Relaxed crystal structures

CaAgP (P63/mmc), relaxed in r2SCAN:
{"group": "P6_3/mmc", "cell": {"a": 4.323, "c": 7.725}, "sites": [["Ca", "2a", 0, 0, 0], ["Ag", "2c", "1/3", "2/3", 0.25], ["P", "2d", "1/3", "2/3", 0.75]]}

SrGaP (P4/nmm), relaxed in r2SCAN:
{"group": "P4/nmm", "origin": 2, "cell": {"a": 4.324, "c": 8.728}, "sites": [["Sr", "2c", 0.25, 0.25, 0.6735], ["Ga", "2c", 0.25, 0.25, 0.0615], ["P", "2c", 0.25, 0.25, 0.3188]]}

SrInP (P4/nmm), relaxed in r2SCAN:
{"group": "P4/nmm", "origin": 2, "cell": {"a": 4.348, "c": 9.231}, "sites": [["Sr", "2c", 0.25, 0.25, 0.1612], ["In", "2c", 0.25, 0.25, 0.5621], ["P", "2c", 0.25, 0.25, 0.828]]}

SrInP (Pnma), relaxed in r2SCAN:
{"group": "Pnma", "cell": {"a": 7.472, "b": 4.814, "c": 9.253}, "sites": [["Sr", "4c", 0.1302, 0.25, 0.1606], ["In", "4c", 0.4877, 0.25, 0.9201], ["P", "4c", 0.1495, 0.25, 0.8267]]}

SrInP (Pnma), relaxed in r2SCANh:
{"group": "Pnma", "cell": {"a": 7.459, "b": 4.815, "c": 9.219}, "sites": [["Sr", "4c", 0.1294, 0.25, 0.1613], ["In", "4c", 0.4879, 0.25, 0.9202], ["P", "4c", 0.15, 0.25, 0.8267]]}
